Relaxed structures: Pm-3m Sc3InN(110) on Fm-3m Cu(110)

1 cell of Sc3InN(110) on 3 of Cu(110), with [001] along [1-1-2]; the film is strained by −1.8% and −1.8% in the plane and +1.1% along its normal. The learned potential PET-MAD placed the film on the substrate, for up to three pairs of terminations. DFT then relaxed up to 6 Å on each side of the interface, with the rest of the substrate held and the rest of the film rigid, and the same atoms of each slab alone.

The interface (30 Cu, 4 In, 4 N and 12 Sc atoms), relaxed in r2SCAN+rVV10:
50
Lattice="2.5239 3.5694 0 -5.0479 3.5694 0 0 0 38.4" pbc="T T F"
Cu -1.258 1.783 6.99
Cu -3.782 5.352 6.99
Cu -1.258 5.352 6.99
Cu -5.044 3.568 8.125
Cu -2.52 3.568 8.125
Cu 0.004 3.568 8.125
Cu -1.257 1.785 9.422
Cu -3.781 5.354 9.422
Cu -1.257 5.354 9.422
Cu -5.046 3.569 10.657
Cu -2.523 3.569 10.657
Cu 0.001 3.569 10.657
Cu -1.262 1.785 11.896
Cu 1.262 1.785 11.896
Cu -1.262 5.354 11.896
Cu 0.007 3.572 13.123
Cu -2.528 3.578 13.154
Cu -2.533 7.12 13.187
Cu -1.24 1.806 14.363
Cu -3.801 5.311 14.437
Cu -1.264 5.363 14.418
Cu 0.074 3.619 15.552
Cu -2.521 3.57 15.663
Cu -2.557 7.05 15.785
Cu -1.131 1.968 16.802
Cu -1.177 5.285 16.934
Cu -3.795 5.165 17.005
Cu 0.334 3.798 17.965
Cu -2.438 3.509 18.3
Cu -2.44 6.565 18.423
Sc -0.372 1.867 19.357
Sc -0.814 4.919 20.258
N -1.877 2.983 20.656
In 1.779 3.06 20.923
Sc -3.241 3.94 22.13
Sc -0.753 2.195 22.314
In -0.704 4.832 23.849
N 0.576 1.253 23.865
Sc 1.844 3.032 23.87
Sc -0.68 2.139 25.435
Sc -3.203 3.924 25.437
N -1.952 3.037 27.009
In 1.81 3.055 27.019
Sc -0.681 4.815 27.003
Sc -3.277 3.977 28.497
Sc -0.759 2.198 28.742
In -0.777 4.883 30.067
N 0.653 1.195 30.183
Sc 1.717 3.123 30.338
Sc -3.073 3.828 31.473

The strained slab of Pm-3m Sc3InN(110) alone (4 In, 4 N and 12 Sc atoms), relaxed in r2SCAN+rVV10:
20
Lattice="2.5239 3.5694 0 -5.0479 3.5694 0 0 0 25.6" pbc="T T F"
Sc -0.601 2.056 6.682
Sc -0.787 4.864 7.938
N -1.875 2.956 8.038
In 1.768 3.058 8.107
Sc -3.282 3.952 9.498
Sc -0.738 2.152 9.702
N 0.569 1.229 11.219
Sc 1.836 3.01 11.225
In -0.715 4.813 11.201
Sc -0.686 2.116 12.801
Sc -3.209 3.901 12.802
N -1.958 3.013 14.375
In 1.804 3.032 14.384
Sc -0.687 4.791 14.369
Sc -3.283 3.954 15.863
Sc -0.764 2.175 16.108
In -0.782 4.859 17.432
N 0.647 1.171 17.549
Sc 1.711 3.099 17.704
Sc -3.079 3.804 18.839
